Relaxed crystal structures

BiPuO4 (I41/amd), relaxed in r2SCAN:
{"group": "I4_1/amd", "origin": 2, "cell": {"a": 5.427, "c": 10.792}, "sites": [["Bi", "4a", 0, 0.75, 0.125], ["Pu", "4b", 0, 0.25, 0.375], ["O", "16f", 0.2672, 0, 0]]}

Bi6IrO12 (R-3), relaxed in r2SCAN:
{"group": "R-3", "cell": {"a": 10.344, "c": 9.329}, "sites": [["Bi", "18f", 0.0484, 0.2416, 0.6583], ["Ir", "3a", 0, 0, 0], ["O", "18f", 0.0399, 0.2027, 0.3888], ["O", "18f", 0.0452, 0.1748, 0.8856]]}

BiIr2O6 (P-31m), relaxed in r2SCAN:
{"group": "P-31m", "cell": {"a": 5.269, "c": 4.805}, "sites": [["Bi", "1a", 0, 0, 0], ["Ir", "2d", "1/3", "2/3", 0.5], ["O", "6k", 0.3668, 0, 0.2805]]}
